Relaxed surfaces of La2CO5 (C2/c)

Miller indices refer to the conventional cell with roughly a = 12.2 Å, b = 7.1 Å, c = 16.4 Å, beta = 104.5°. A slab's termination, or an adsorbate's site, needn't be the most stable one. Unless it was free, the lattice is the bulk crystal's, which may come from another functional.

A (001) slab (6 C, 12 La and 30 O atoms), relaxed in r2SCAN+rVV10:
48
Lattice="7.0419 0 0 -3.5191 6.0995 0 0 0 29.9285" pbc="T T F"
O 2.347 2.035 7.864
O 5.866 0.002 8.078
O -1.173 4.069 8.078
La 1.193 0.037 8.54
La 4.654 2.035 8.54
La 1.196 4.03 8.532
O 3.365 0.269 9.907
O 0.29 2.034 9.9
O 3.377 3.817 9.9
O 5.381 2.032 10.949
O 0.827 4.667 10.93
O -2.689 5.505 10.949
C -0.378 2.033 10.992
C 3.712 4.395 10.992
C 0.187 5.778 10.989
O 0.194 2.033 12.146
O 3.426 3.898 12.146
O 3.429 0.16 12.152
La 1.185 4.048 13.427
La 1.185 0.018 13.454
La 4.674 2.033 13.453
O 5.874 0.008 14.033
O -1.183 4.066 14.033
O 2.353 2.024 14.122
O 1.17 4.076 15.806
O 4.706 2.034 15.896
O -2.351 6.091 15.896
La 2.337 2.052 16.501
La -1.151 4.067 16.475
La 2.338 6.081 16.475
O 0.097 2.201 17.783
O 3.329 4.067 17.783
O 0.094 5.94 17.777
C 3.336 0.322 18.939
C -0.189 1.705 18.937
C 3.901 4.067 18.937
O 6.212 0.595 18.979
O 2.696 1.433 18.999
O -1.859 4.068 18.98
O 0.146 2.282 20.029
O 3.233 4.065 20.029
O 0.158 5.831 20.022
La 2.327 2.069 21.396
La -1.131 4.065 21.389
La 2.33 6.063 21.388
O 4.696 2.031 21.85
O -2.343 6.098 21.851
O 1.176 4.065 22.065
